Relaxed surfaces of LaMoO4Cl (Pc)

Miller indices refer to the conventional cell with roughly a = 9.6 Å, b = 5.8 Å, c = 8.1 Å, beta = 90.0°. A slab's termination, or an adsorbate's site, needn't be the most stable one. Unless it was free, the lattice is the bulk crystal's, which may come from another functional.

A (100) slab with NH3 added as an adsorbate (Cl4H3La4Mo4NO16), relaxed in r2SCAN with the first 8 atoms held:
32
Lattice="5.8371 0 0 0 8.021 0 0 0 25.7119" pbc="T T F"
Cl 0.05 2.008 6.726
Cl 5.791 6.019 6.724
La 5.586 4.009 8.79
La 0.252 8.018 8.788
O 4.395 1.72 9.32
O 1.446 5.73 9.32
O 1.364 2.196 9.41
O 4.475 6.206 9.411
O 2.526 8.014 10.004
O 3.36 4.009 10.052
Mo 2.954 2.28 10.233
Mo 2.878 6.288 10.227
O 0.181 4.049 11.276
O 5.812 7.95 11.28
O 2.951 1.938 11.935
O 2.832 5.987 11.952
Mo 0.042 0.287 12.986
Mo 0.006 4.292 12.993
O 0.449 2.01 13.128
O 5.449 6.018 13.242
O 4.33 3.685 13.699
O 4.28 0.239 13.776
O 1.484 7.756 13.934
O 1.528 4.22 13.975
La 3.202 6.024 14.386
La 2.612 2.004 14.487
N 0.679 1.992 16.378
H 0.077 2.814 16.404
H 0.062 1.189 16.492
Cl 3.388 4.035 16.507
Cl 3.259 7.961 16.543
H 1.236 2.028 17.228

A (100) slab with NH3 added as an adsorbate (Cl4H3La4Mo4NO16), relaxed in r2SCAN with the first 8 atoms held:
32
Lattice="5.8371 0 0 0 8.021 0 0 0 25.7119" pbc="T T F"
Cl 0.05 2.008 6.726
Cl 5.791 6.019 6.724
La 5.586 4.009 8.79
La 0.252 8.018 8.788
O 4.395 1.72 9.32
O 1.446 5.73 9.32
O 1.364 2.196 9.41
O 4.475 6.206 9.411
O 2.519 8.014 10.022
O 3.336 4.009 10.055
Mo 2.957 2.275 10.234
Mo 2.879 6.285 10.228
O 0.153 4.042 11.271
O 5.784 7.955 11.274
O 2.965 1.938 11.94
O 2.836 5.978 11.95
Mo 0.03 0.289 12.981
Mo 5.832 4.295 12.989
O 0.42 2.016 13.111
O 5.436 6.021 13.215
O 4.33 3.702 13.74
O 4.288 0.236 13.818
O 1.477 7.748 13.902
O 1.525 4.227 13.953
La 3.2 6.027 14.392
La 2.6 2.005 14.48
N 0.624 2.029 16.319
H 5.78 2.786 16.303
H 0.089 1.173 16.447
Cl 3.334 4.033 16.519
Cl 3.175 7.964 16.546
H 1.148 2.152 17.182
